Relaxed structures: AuRh on amorphous HfO2

The learned potential PET-MAD made the oxide and the electrode by melting and quenching. DFT then relaxed the atoms toward forces of 0.1 eV/Å.

A periodic stack of oxide and electrode (Au40Hf42O84Rh39), relaxed in r2SCAN:
205
Lattice="10.5 0 0 0 10.5 0 0 0 27.1587" pbc="T T T"
O 8.808 3.184 0.124
Hf 3.85 5.843 0.102
Hf 5.36 0.243 0.37
O 1.179 2.264 0.828
O 6.924 9.312 0.849
Hf 6.872 7.16 0.963
O 0.113 7.847 1.142
O 0.574 4.748 1.547
O 5.505 5.779 1.486
O 8.989 0.885 1.582
O 3.342 4.355 1.582
O 3.092 6.94 1.657
O 4.527 9.565 1.799
O 1.783 9.926 1.801
Hf 10.29 9.752 1.94
O 5.948 1.216 2.131
O 8.487 6.525 2.193
Hf 1.886 3.289 2.465
Hf 10.449 6.336 2.53
Hf 3.026 8.722 2.789
O 6.459 7.746 2.892
Hf 4.254 5.497 3.038
Hf 6.717 9.739 2.955
O 8.787 8.967 3.11
Hf 9.046 1.962 3.361
O 2.861 1.77 3.457
O 1.172 7.607 3.61
O 10.479 0.34 3.695
Hf 4.868 1.791 3.709
O 0.278 3.09 3.672
O 5.233 3.838 3.72
O 2.528 4.7 4.045
O 7.96 3.457 4.125
O 4.115 7.269 4.082
O 7.763 0.68 4.159
Hf 8.035 7.206 4.213
O 9.595 5.72 4.315
O 5.152 10.359 4.27
O 2.362 9.641 4.647
Hf 1.401 1.034 5.041
O 6.507 6.13 5.126
O 7.181 8.94 5.06
Hf 9.032 10.088 5.438
O 9.845 1.844 5.526
Hf 6.391 3.995 5.499
Hf 9.622 3.981 5.496
O 9.651 8.097 5.469
O 5.695 2.026 5.608
Hf 1.206 8.182 5.55
O 2.456 2.507 6.013
Hf 2.516 4.59 6.038
Hf 4.718 7.004 5.95
Hf 6.039 10.379 6.147
O 2.618 6.774 6.193
O 4.579 4.894 6.285
O 0.53 10.08 6.299
O 0.633 4.696 6.517
O 8.023 4.179 6.637
O 5.016 8.759 6.711
O 7.855 0.047 6.931
Rh 2.769 1.463 7.719
Rh 1.194 10.145 8.294
Au 0.491 7.502 8.727
Au 4.881 0.228 8.778
Au 6.35 2.49 8.985
Au 8.767 3.603 8.986
Au 5.327 5.742 9.046
Au 1.092 3.054 9.124
Au 2.559 5.705 9.163
Au 8.656 8.983 9.164
Au 9.611 1.039 9.375
Au 8.015 6.295 9.446
Au 3.83 3.276 9.619
Au 5.954 8.325 9.574
Au 3.159 8.399 9.612
Au 2.72 0.797 10.355
Au 10.463 5.215 10.367
Rh 7.021 0.293 10.538
Rh 0.668 9.412 10.671
Rh 6.577 4.32 11.028
Rh 9.591 7.619 11.416
Au 8.464 2.424 11.546
Rh 4.195 5.319 11.494
Rh 5.354 2.017 11.665
Rh 4.874 9.921 11.65
Au 1.813 6.679 11.825
Au 0.554 1.445 11.927
Au 1.885 3.821 11.863
Rh 9.026 10.085 11.912
Au 7.024 8.082 12.162
Rh 8.464 5.556 12.268
Rh 2.533 9.238 12.259
Rh 4.403 7.54 12.75
Rh 6.072 5.654 13.14
Au 3.051 1.356 13.152
Au 6.678 0.266 13.428
Rh 9.98 3.93 13.389
Rh 6.786 3.157 13.512
Rh 4.223 3.763 13.485
Au 10.406 6.83 13.873
Rh 9.264 1.292 13.964
Au 0.677 9.745 14.04
Rh 2.04 5.071 14.261
Rh 4.178 9.641 14.302
Rh 2.408 7.646 14.465
Au 8.57 8.97 14.47
Rh 5.987 7.971 14.842
Au 1.113 2.414 14.95
Au 8.002 6.045 14.881
Rh 5.075 1.744 15.015
Rh 4.42 5.856 15.144
Rh 8.466 3.276 15.401
Rh 7.628 0.928 15.914
Rh 3.451 3.511 15.892
Rh 6.083 4.009 15.941
Rh 10.469 4.696 15.878
Rh 10.127 0.402 16.204
Au 2.748 0.648 16.188
Rh 3.945 7.985 16.54
Rh 1.342 8.774 16.529
Rh 9.841 7.151 16.604
Au 5.491 10.168 16.795
Au 2.127 5.877 16.901
Rh 6.362 6.567 16.904
Au 7.819 8.912 17.118
Rh 8.393 5.047 17.381
Rh 4.76 2.126 17.801
Au 7.354 2.694 18.035
Au 4.578 4.838 18.129
Au 2.24 3.116 18.301
Au 10.069 3.085 18.338
Rh 8.9 0.538 18.364
Au 1.046 0.617 18.609
Au 3.525 9.972 18.618
Rh 10.453 5.882 18.735
Rh 8.042 6.978 18.93
Au 10.21 8.675 18.858
Au 4.956 7.409 19.005
Au 2.208 7.616 19.005
O 5.485 1.675 19.992
O 8.372 0.262 20.423
Hf 4.291 3.188 20.434
O 0.281 5.382 20.788
O 5.821 9.198 20.824
O 7.746 6.894 20.923
O 3 4.708 21.049
Hf 1.244 3.649 21.105
O 5.051 6.757 21.145
Hf 6.523 0.46 21.165
Hf 10.167 0.186 21.286
O 2.893 2.157 21.439
O 10.413 2.176 21.58
O 1.642 10.134 21.742
O 5.444 4.115 21.86
Hf 9.352 6.236 21.879
O 9.973 8.585 22.025
Hf 6.391 7.863 22.162
O 8.744 4.368 22.515
Hf 4.075 5.726 22.468
O 7.356 1.778 22.555
Hf 3.105 0.63 22.844
O 5.048 0.669 22.771
Hf 1.412 8.369 22.807
O 2.341 6.6 22.929
O 7.19 9.668 23.049
Hf 6.944 3.628 23.058
O 1.095 3.771 23.126
O 9.76 0.471 23.267
O 8.062 7.206 23.482
O 3.149 9.2 23.546
O 10.48 6.466 23.604
Hf 9.92 2.557 23.655
O 5.07 7.257 23.688
Hf 9.014 9.083 24.013
O 3.532 4.527 24.074
Hf 6.593 0.775 24.384
O 5.622 2.667 24.525
Hf 1.531 5.322 24.469
O 0.603 8.951 24.48
O 2.626 1.444 24.621
O 7.141 4.884 24.614
O 8.135 2.455 24.775
O 10.012 4.267 24.966
Hf 8.856 6.072 25.111
Hf 4.13 8.357 25.188
O 8.174 10.356 25.337
Hf 3.829 3.032 25.427
O 5.282 10.037 25.503
O 0.141 1.886 25.648
O 2.665 6.851 25.727
O 9.199 7.955 25.756
O 2.174 4.107 26.137
O 0.317 6.028 26.239
Hf 7.011 3.743 26.269
O 2.516 9.361 26.303
Hf 0.753 8.07 26.393
Hf 1.815 0.746 26.581
O 5.03 4.197 26.591
Hf 8.905 1.157 26.698
O 6.757 1.564 26.667
O 5.16 7.327 26.656
O 7.76 5.689 26.842
Hf 0.22 3.851 26.894
O 3.728 1.47 26.985
O 10.493 10.162 27.001

A periodic stack of oxide and electrode (Au40Hf42O84Rh39), relaxed in r2SCAN:
205
Lattice="10.5 0 0 0 10.5 0 0 0 27.1468" pbc="T T T"
Hf 5.124 3.454 0.111
O 6.413 9.095 0.154
O 4.264 1.506 0.308
O 8.992 8.254 0.272
Hf 7.221 0.434 0.37
O 6.788 2.333 0.818
O 0.682 6.028 0.83
Hf 2.134 7.738 0.888
O 3.476 9.32 0.933
O 3.576 3.664 1.43
O 8.897 0.193 1.528
O 2.012 1.176 1.699
O 6.493 7.045 1.717
O 9.101 3.438 1.828
O 3.773 6.877 1.825
Hf 5.15 8.623 1.772
Hf 10.468 1.627 1.887
O 5.807 4.404 1.978
O 5.958 10.498 2.142
O 1.001 8.65 2.225
Hf 9.502 8.663 2.228
Hf 3.841 1.718 2.327
Hf 10.312 5.04 2.402
O 9.001 6.648 2.532
Hf 7.221 3.208 2.8
Hf 3.926 5.095 2.824
O 0.753 3.212 2.946
O 1.916 5.56 3.268
O 7.868 8.862 3.366
O 0.08 0.473 3.628
O 3.374 0.289 3.709
O 5.631 1.979 3.675
Hf 7.099 6.8 3.652
O 3.35 3.139 3.913
O 5.468 8.374 3.899
O 8.183 1.684 3.96
O 7.747 4.768 4.027
Hf 6.85 0.097 4.053
O 10.372 5.25 4.448
O 5.159 5.677 4.374
O 0.071 8.249 4.514
Hf 1.651 9.936 4.607
Hf 1.487 3.58 4.762
O 2.708 8.113 4.76
Hf 1.354 6.609 5.008
Hf 9.691 1.181 5.365
Hf 3.977 1.482 5.383
O 1.717 1.707 5.371
O 8.091 7.092 5.399
O 5.529 0.057 5.558
O 8.286 10.185 5.608
O 9.894 3.187 5.711
Hf 4.432 8.745 5.658
O 2.507 5.118 5.815
Hf 8.766 5.157 5.888
O 0.287 10.105 6.148
Hf 9.401 8.54 6.165
O 3.101 10.203 6.157
Hf 4.796 5.101 6.338
O 4.45 3.09 6.439
O 10.383 6.596 6.532
O 6.832 4.958 6.622
O 4.579 7.162 6.83
Au 9.777 3.524 8.011
Rh 9.996 6.138 8.527
Au 9.486 0.914 8.569
Rh 7.321 5.718 8.584
Au 7.195 8.435 8.573
Au 4.012 2.653 8.751
Au 4.261 10.417 8.927
Au 2.068 4.872 9.038
Au 1.946 7.696 9.025
Rh 4.69 7.761 8.965
Au 9.888 8.766 8.978
Au 1.568 0.012 9.067
Au 6.837 0.604 9.124
Rh 4.835 5.228 9.082
Rh 6.652 3.324 9.314
Au 0.821 2.581 10.122
Rh 8.96 4.37 10.303
Rh 8.479 6.99 10.538
Au 3.037 1.379 11.114
Au 0.56 6.093 11.14
Rh 3.292 6.312 11.09
Rh 5.602 9.275 11.136
Au 8.488 1.723 11.165
Rh 4.385 3.848 11.162
Au 5.957 6.547 11.159
Rh 8.146 9.494 11.169
Au 2.842 9.072 11.322
Rh 5.749 1.507 11.543
Au 0.257 10.451 11.616
Rh 6.831 3.98 11.672
Rh 2.106 4.075 12.251
Rh 10.165 3.436 12.461
Rh 8.708 5.555 12.549
Au 9.915 8.077 12.779
Rh 7.179 7.861 13.118
Rh 4.156 0.038 13.252
Rh 1.444 1.822 13.332
Rh 4.101 5.328 13.346
Rh 4.584 7.94 13.256
Rh 4.072 2.635 13.431
Au 1.975 7.315 13.365
Au 6.867 10.452 13.485
Rh 6.688 2.618 13.771
Au 9.273 1.186 13.892
Rh 6.519 5.331 13.851
Rh 0.418 5.252 14.208
Au 0.991 9.777 14.53
Rh 8.668 3.942 14.59
Rh 2.445 3.879 14.926
Rh 8.648 6.541 14.908
Rh 8.746 9.11 14.982
Rh 2.764 1.112 15.341
Rh 4.136 9.303 15.44
Rh 5.274 1.311 15.459
Rh 4.994 3.995 15.492
Rh 3.683 6.698 15.474
Au 6.228 7.46 15.688
Rh 0.415 7.378 15.772
Au 0.264 2.415 15.854
Au 7.826 2.099 16.385
Rh 7.122 4.993 16.572
Rh 9.788 5.008 16.606
Au 6.765 9.955 16.779
Rh 2.21 8.626 16.866
Au 1.903 5.422 17.059
Au 9.434 0.118 17.213
Au 8.589 7.828 17.427
Au 3.198 2.928 17.582
Au 1.555 0.622 17.776
Au 4.339 0.406 17.895
Au 4.514 5.413 17.884
Au 4.746 8.142 18.014
Au 5.882 2.96 18.07
Au 0.548 3.314 18.431
Rh 8.411 4.014 18.541
Au 0.281 8.869 18.793
Au 10.236 6.129 18.997
Au 6.871 6.297 18.956
Au 2.382 7.172 19.141
O 8.654 2.956 20.363
O 6.679 10.489 20.401
O 1.491 2.784 20.474
Hf 3.351 2.129 20.737
O 5.308 2.735 20.802
O 4.493 8.153 21.008
Hf 7.127 1.771 21.096
O 3.57 0.299 21.17
O 0.202 0.487 21.222
Hf 8.232 5.024 21.218
O 4.854 5.292 21.304
O 2.005 6.206 21.346
O 7.275 6.782 21.299
Hf 10.349 2.435 21.574
O 10.157 4.702 21.615
Hf 5.256 9.855 21.587
O 9.636 7.817 21.917
Hf 3.757 6.704 22.078
O 7.21 3.788 22.397
Hf 10.468 9.599 22.534
O 8.595 1.483 22.552
Hf 5.162 3.904 22.627
Hf 0.425 6.347 22.554
O 6.011 1.102 22.731
O 3.394 2.756 22.654
O 1.56 8.338 22.853
Hf 7.747 7.64 23.04
O 6.029 8.895 23.261
O 0.656 2.599 23.403
O 8.703 5.831 23.39
O 3.648 5.028 23.562
O 8.715 9.409 23.587
O 6.069 5.833 23.898
O 1.196 5.335 24.085
O 3.865 7.581 24.053
Hf 7.297 1.498 24.248
Hf 2.314 3.534 24.324
O 0.442 10.273 24.456
O 6.099 3.129 24.645
Hf 7.59 4.653 24.736
Hf 2.094 8.441 24.816
O 8.696 2.951 24.861
O 0.05 7.516 24.857
Hf 4.459 5.9 25.25
O 7.581 7.997 25.221
Hf 5.414 9.081 25.219
Hf 10.444 1.868 25.256
O 2.183 1.766 25.354
O 3.526 9.81 25.382
Hf 9.453 9.112 25.547
O 6.21 0.405 25.575
O 8.679 0.554 25.829
O 0.626 3.745 25.89
O 3.711 4.118 25.905
Hf 0.327 5.696 25.975
O 2.385 6.793 26.106
O 8.762 5.643 26.198
O 6.238 5.104 26.419
O 5.204 7.393 26.362
O 1.272 9.151 26.649
Hf 2.446 0.499 26.887
Hf 7.258 6.988 26.98
O 0.379 1.23 27.105

A periodic stack of oxide and electrode (Au40Hf42O84Rh39), relaxed in r2SCAN:
205
Lattice="10.5 0 0 0 10.5 0 0 0 27.1031" pbc="T T T"
Hf 2.894 9.966 0.134
O 1.079 0.427 0.154
O 6.057 0.702 0.303
Hf 0.99 4.415 0.423
Hf 6.457 9.268 0.825
O 9.685 5.692 0.99
O 7.989 2.226 1.207
O 7.004 5.123 1.178
O 10.239 3.164 1.264
Hf 10.031 1.067 1.368
O 1.86 6.116 1.374
O 7.611 7.634 1.429
O 4.707 2.733 1.505
O 4.448 6.092 1.509
Hf 0.527 7.857 1.58
O 3.725 0.352 1.773
O 2.357 3.7 1.926
O 2.326 8.791 1.891
Hf 8.595 4.121 2.114
O 9.927 9.524 2.051
Hf 6.207 1.584 2.241
O 5.349 8.467 2.391
Hf 6.202 6.566 2.492
O 7.241 10.295 2.456
O 1.156 1.327 2.573
Hf 3.1 2.009 2.941
Hf 3.13 5.287 2.995
O 7.068 3.032 3.408
O 0.255 7.3 3.363
Hf 3.759 9.389 3.364
O 9.366 1.139 3.514
O 7.463 5.523 3.707
O 5.038 0.875 3.819
O 9.605 3.849 3.808
Hf 8.634 9.628 3.77
O 4.872 5.969 4.035
O 4.086 3.566 4.077
O 2.973 7.64 4.165
O 2.583 0.218 4.285
O 7.956 7.954 4.435
Hf 0.696 0.919 4.543
O 1.778 5.377 4.453
O 1.837 2.672 4.697
Hf 8.26 2.308 5.017
Hf 6.021 4.36 5.029
O 0.072 9.454 5.02
Hf 1.125 7.469 5.142
O 7.607 0.3 5.22
Hf 0.361 4.178 5.342
O 4.888 9.049 5.258
Hf 8.206 6.331 5.511
Hf 5.577 0.474 5.79
O 10.105 2.195 5.831
O 6.255 2.432 5.761
O 8.006 4.247 5.819
O 10.225 6.126 5.831
Hf 4.404 7.148 5.768
O 6.317 6.346 6.035
Hf 3.239 3.202 6.161
O 4.517 4.723 6.385
O 3.884 1.357 6.498
O 2.578 7.169 6.633
O 1.571 4.051 6.934
Au 0.149 9.757 7.394
Rh 4.922 4.159 8.503
Au 7.881 7.056 8.491
Rh 3.851 1.699 8.604
Au 6.459 1.801 8.636
Au 5.197 6.945 8.585
Au 5.103 9.746 8.563
Rh 2.429 4.246 8.718
Rh 2.578 6.979 8.699
Au 10.492 7.223 8.662
Au 7.97 9.862 8.687
Au 1.239 1.617 8.832
Au 9.106 1.896 8.899
Au 9.071 4.64 9.036
Rh 2.367 9.598 9.151
Rh 10.439 10.076 9.982
Au 6.666 5.065 10.495
Au 0.854 5.333 10.575
Au 6.555 8.386 10.628
Au 3.784 5.527 10.653
Rh 4.882 2.945 10.79
Rh 3.865 8.246 10.822
Rh 2.273 2.958 10.906
Au 3.684 0.492 11.02
Rh 1.356 8.095 10.978
Au 9.111 7.979 11.062
Au 7.563 2.256 11.176
Au 10.387 1.736 11.915
Au 8.981 4.497 11.907
Au 7.866 10.187 12.433
Au 5.725 6.665 12.662
Rh 5.278 9.377 12.713
Rh 5.511 1.398 12.849
Rh 3.616 3.985 12.818
Au 0.034 6.601 12.9
Rh 2.867 6.647 12.931
Rh 2.686 9.331 12.931
Au 0.004 9.605 12.873
Rh 1.03 3.999 13.063
Rh 6.176 3.975 13.105
Rh 2.541 1.684 13.293
Au 7.935 2.064 13.954
Au 8.813 4.765 14.646
Rh 4.258 0.112 14.749
Rh 4.242 7.983 14.697
Rh 0.104 2.37 14.802
Rh 4.464 5.326 14.795
Rh 1.528 7.952 14.844
Rh 4.622 2.682 14.866
Rh 1.497 0.075 14.955
Au 9.282 7.771 15.037
Au 6.856 9.375 14.992
Rh 9.348 0.097 15.169
Rh 0.807 5.513 15.224
Rh 2.345 3.596 15.274
Au 6.808 6.594 15.307
Rh 6.58 3.867 15.867
Rh 6.208 1.267 16.257
Rh 2.905 6.498 16.333
Rh 8.58 2.279 16.542
Rh 2.932 1.526 16.643
Rh 3.042 9.225 16.595
Rh 0.453 1.115 17.041
Au 0.126 9.006 17.17
Au 0.165 3.844 17.349
Rh 5.14 5.464 17.35
Au 5.677 8.344 17.341
Rh 4.724 2.985 17.648
Au 8.248 7.272 17.745
Au 8.032 10.125 17.653
Au 0.462 6.471 17.843
Au 7.875 4.571 18.118
Au 2.682 4.63 18.278
Au 4.691 0.316 18.41
Rh 6.859 1.967 18.711
Au 3.423 7.394 18.704
Rh 1.871 2.157 18.891
Au 2.088 9.92 18.888
Au 9.53 1.9 19.115
O 4.381 3.693 20.748
O 1.006 6.379 20.673
O 0.885 9.804 20.748
O 3.825 7.304 20.793
Hf 4.925 1.876 20.882
O 6.982 2.381 20.927
O 1.566 2.807 20.9
O 6.573 5.983 20.868
O 9.494 4.365 21.081
O 9.012 8.115 21.379
O 6.082 9.277 21.353
Hf 7.611 4.358 21.519
Hf 0.918 4.589 21.494
Hf 0.472 8.016 21.544
Hf 4.496 5.541 21.611
Hf 1.029 1.046 21.668
O 3.449 0.521 21.788
Hf 7.184 7.703 21.884
Hf 4.164 8.94 21.924
O 9.611 1.073 22.193
O 2.774 5.085 22.636
Hf 7.665 1.315 22.663
O 2.212 8.625 22.742
O 5.758 4.53 22.848
O 5.519 1.492 22.854
O 5.138 7.206 22.885
O 8.11 5.697 23.164
O 7.93 3.099 23.329
O 0.488 4.325 23.491
O 0.194 7.251 23.452
O 1.742 1.499 23.551
O 7.293 8.355 23.793
O 4.639 9.592 23.914
Hf 3.773 1.003 23.952
Hf 9.796 5.709 24.417
O 7.659 0.502 24.533
O 3.828 3.063 24.515
Hf 6.795 4.472 24.495
Hf 2.335 4.444 24.555
Hf 1.57 8.288 24.626
O 10.42 9.751 24.706
Hf 5.364 7.904 24.794
O 3.336 7.041 24.987
O 2.386 10.085 25.122
Hf 8.542 9.173 25.174
Hf 0.787 1.109 25.368
O 6.095 6.015 25.578
O 8.503 4.771 25.687
O 0.986 5.611 25.717
O 9.309 7.329 25.743
O 6.249 3.011 25.867
O 1.467 3.033 25.97
O 3.782 1.143 26.171
O 9.599 1.733 26.199
O 6.891 8.264 26.203
Hf 7.634 1.506 26.343
O 3.331 4.752 26.491
Hf 4.376 2.959 26.612
O 1.683 8.145 26.74
Hf 7.871 6.379 26.892
O 4.463 8.553 26.859
O 8.356 10.134 26.996
Hf 3.276 6.753 27.063

A periodic stack of oxide and electrode (Au40Hf42O84Rh39), relaxed in r2SCAN:
205
Lattice="10.5 0 0 0 10.5 0 0 0 27.0024" pbc="T T T"
O 8.738 8.16 0.032
Hf 5.282 4.334 0.109
O 4.563 0.381 0.17
Hf 2.971 7.026 0.261
Hf 2.956 1.898 0.369
Hf 7.051 7.043 0.608
O 1.011 1.276 0.702
O 8.811 5.854 0.943
O 8.732 2.711 1.026
O 6.945 10.114 0.998
O 1.188 6.412 1.19
O 2.831 8.881 1.224
Hf 6.874 1.723 1.525
O 3.695 5.482 1.454
O 5.18 7.642 1.48
O 4.988 2.789 1.552
O 6.441 5.278 1.722
O 0.4 9.366 1.731
Hf 4.788 9.711 1.759
O 2.472 3.289 1.88
Hf 8.899 9.46 1.925
Hf 8.594 4.384 2.239
O 3.13 0.806 2.288
O 7.684 7.871 2.465
Hf 1.713 5.102 2.597
O 8.411 0.631 2.849
O 10.486 3.833 2.763
O 5.623 0.744 2.986
O 7.247 3.049 2.993
Hf 4.969 5.889 3.035
Hf 1.882 9.882 3.054
Hf 3.851 2.579 3.306
O 4 9.326 3.676
O 3.078 6.214 3.86
O 0.823 0.834 3.98
O 9.4 8.964 4.037
O 5.158 4.145 4.108
O 8.204 5.292 4.112
O 0.557 5.85 4.216
O 2.311 3.717 4.326
Hf 0.454 2.712 4.392
Hf 7.548 7.724 4.43
O 5.589 7.144 4.492
O 1.764 8.696 4.807
Hf 8.552 0.44 4.885
O 9.02 2.476 4.888
Hf 5.191 0.176 5.007
O 3.861 1.583 5.008
Hf 6.997 3.46 4.964
O 7.009 9.544 4.95
Hf 3.72 7.937 5.293
O 6.734 1.526 5.555
Hf 1.933 5.375 5.659
Hf 10.47 8.464 5.776
Hf 9.424 5.349 5.902
O 8.744 7.287 5.945
O 0.439 3.937 6.096
O 4.485 9.367 6.321
O 9.743 10.209 6.304
O 7.733 4.456 6.479
O 3.355 6.452 6.519
O 0.572 6.601 6.586
Au 6.355 1.894 7.962
Au 3.36 0.959 8.872
Au 4.051 3.713 8.917
Au 6.679 4.604 8.909
Au 9.283 5.379 8.949
Au 9.569 8.175 8.907
Au 1.947 8.738 8.934
Au 8.487 0.236 9.038
Au 1.311 3.363 9.103
Au 6.763 7.403 9.068
Au 4.064 6.592 9.198
Au 1.355 6.11 9.338
Au 5.738 10.093 9.363
Au 0.662 0.657 9.496
Au 9.146 2.771 9.769
Rh 6.29 2.3 10.501
Au 8.577 6.78 11.197
Rh 0.279 8.892 11.226
Rh 3.803 2.326 11.256
Au 5.285 4.861 11.32
Au 5.121 8.039 11.28
Au 7.759 9.384 11.276
Au 2.773 10.101 11.264
Rh 2.587 4.713 11.43
Rh 0.004 4.646 11.549
Rh 2.399 7.35 11.601
Rh 1.275 2.427 11.699
Rh 7.876 4.153 11.809
Rh 5.423 0.286 12.126
Rh 8.09 1.462 12.065
Au 10.486 0.45 13.027
Rh 6.025 2.596 13.132
Rh 6.694 6.3 13.124
Rh 3.224 1.164 13.418
Rh 9.625 3.035 13.423
Rh 3.901 3.735 13.523
Rh 1.352 5.746 13.544
Rh 9.315 5.736 13.513
Au 4.046 6.359 13.518
Au 9.11 8.499 13.468
Rh 3.833 9.033 13.54
Rh 1.279 8.481 13.574
Rh 6.428 8.784 13.589
Rh 1.543 3.026 14.1
Rh 7.851 1.677 14.708
Rh 5.411 0.524 14.784
Au 7.497 4.343 14.83
Rh 10.48 7.061 15.518
Rh 7.675 9.836 15.531
Rh 10.345 1.847 15.637
Rh 10.431 4.483 15.585
Au 7.694 7.03 15.581
Au 10.38 9.718 15.619
Rh 3.47 2.307 15.686
Rh 2.676 4.765 15.691
Au 2.624 10.225 15.675
Au 2.627 7.467 15.757
Au 5.268 5.521 15.87
Au 5.197 8.479 15.997
Rh 5.942 2.747 16.288
Rh 8.606 3.168 16.963
Rh 6.328 0.542 17.325
Rh 1.525 3.052 17.259
Rh 8.826 0.727 17.505
Rh 1.134 5.859 17.594
Rh 0.903 0.499 17.767
Rh 3.972 3.635 17.823
Au 9.027 5.866 17.811
Rh 0.185 8.315 17.915
Au 8.041 8.567 17.979
Au 3.768 0.912 18.053
Au 3.782 6.378 18.135
Au 2.727 8.894 18.305
Au 6.456 6.155 18.389
Au 5.406 8.861 18.677
Au 6.571 3.359 18.751
Au 10.175 3.696 19.106
Rh 2.255 4.629 19.438
O 8.706 1.003 19.546
Au 1.798 1.905 19.82
O 0.032 8.546 20.026
Hf 10.255 10.465 20.35
Hf 7.179 1.265 20.932
O 7.247 3.348 20.911
O 5.189 1.327 21.073
O 5.58 5.664 21.121
O 1.56 5.907 21.063
O 3.73 8.206 21.129
O 6.271 9.616 21.227
Hf 3.738 6.243 21.322
Hf 10.314 6.962 21.258
O 8.26 7.208 21.398
O 3.189 4.12 21.458
O 2.851 0.849 21.681
O 8.652 10.267 21.675
Hf 1.073 3.956 21.929
O 9.621 5.077 21.928
Hf 7.377 5.246 21.865
Hf 4.359 9.879 21.949
O 0.465 0.309 22.275
Hf 4.122 2.529 22.26
Hf 7.355 8.62 22.566
O 0.484 7.79 22.836
O 7.396 1.525 22.933
O 10.184 2.757 22.864
O 6.689 6.75 23.301
Hf 9.346 0.9 23.389
O 2.356 2.748 23.432
O 3.574 6.416 23.404
O 2.728 9.293 23.548
Hf 1.973 0.681 23.634
O 7.612 4.252 23.639
O 5.417 8.934 23.595
O 4.227 0.846 23.695
O 5.122 3.466 23.683
O 1.123 4.962 23.67
Hf 1.907 7.5 24.144
O 8.413 9.541 24.115
Hf 9.539 4.428 24.164
Hf 6.69 2.555 24.579
O 9.435 6.358 24.714
Hf 5.323 6.912 24.743
O 0.263 0.615 24.921
O 8.798 2.303 25
Hf 2.652 4.251 24.988
Hf 4.513 10.054 25.236
O 6.378 0.586 25.3
O 3.697 8.094 25.616
O 2.575 0.31 25.759
O 1.765 6.02 25.777
O 0.872 8.224 25.847
O 4.113 5.567 25.88
O 6.251 8.36 26.015
Hf 7.734 9.759 25.975
O 1.562 3.041 26.096
O 4.005 3.082 26.104
O 6.491 5.796 26.123
O 9.981 4.366 26.164
Hf 10.19 6.45 26.5
Hf 10.1 2.359 26.605
O 6.634 2.947 26.608
Hf 0.842 10.022 26.715
O 9.317 0.151 26.986
